Relaxed crystal structures

Pr2NiO4 (P42/ncm), relaxed in r2SCAN+U:
{"group": "P4_2/ncm", "origin": 2, "cell": {"a": 5.518, "c": 12.312}, "sites": [["Pr", "8i", 0.0125, 0.0125, 0.1361], ["Ni", "4c", 0, 0, 0.5], ["O", "4a", 0.75, 0.25, 0], ["O", "4e", 0.25, 0.25, 0.4781], ["O", "8i", 0.0426, 0.0426, 0.6776]]}

CuNi4O5 (I4/mmm), relaxed in r2SCAN+U:
{"group": "I4/mmm", "cell": {"a": 2.961, "c": 20.916}, "sites": [["Cu", "2a", 0, 0, 0], ["Ni", "4e", 0, 0, 0.4002], ["Ni", "4e", 0, 0, 0.2001], ["O", "2b", 0, 0, 0.5], ["O", "4e", 0, 0, 0.1008], ["O", "4e", 0, 0, 0.3]]}

AgNi4O5 (C2/m), relaxed in r2SCAN+U:
{"group": "C2/m", "cell": {"a": 5.2, "b": 2.968, "c": 13.01, "beta": 102.97}, "sites": [["Ag", "2a", 0, 0, 0], ["Ni", "4i", 0.3393, 0, 0.2157], ["Ni", "4i", 0.78, 0, 0.4055], ["O", "4i", 0.6159, 0, 0.1299], ["O", "4i", 0.0611, 0, 0.3112], ["O", "2d", 0, 0.5, 0.5]]}

CuNi3O4 (C2/m), relaxed in r2SCAN+U:
{"group": "C2/m", "cell": {"a": 5.26, "b": 2.889, "c": 10.787, "beta": 114.56}, "sites": [["Cu", "2a", 0, 0, 0], ["Ni", "4i", 0.4535, 0, 0.2537], ["Ni", "2c", 0, 0, 0.5], ["O", "4i", 0.6699, 0, 0.1349], ["O", "4i", 0.2275, 0, 0.377]]}

CuNiO2 (Cmme), relaxed in r2SCAN+U:
{"group": "Cmme", "cell": {"a": 6.058, "b": 8.084, "c": 3.071}, "sites": [["Cu", "4e", 0.25, 0.25, 0], ["Ni", "4d", 0, 0, 0.5], ["O", "4a", 0.25, 0, 0], ["O", "4g", 0, 0.25, 0.3871]]}
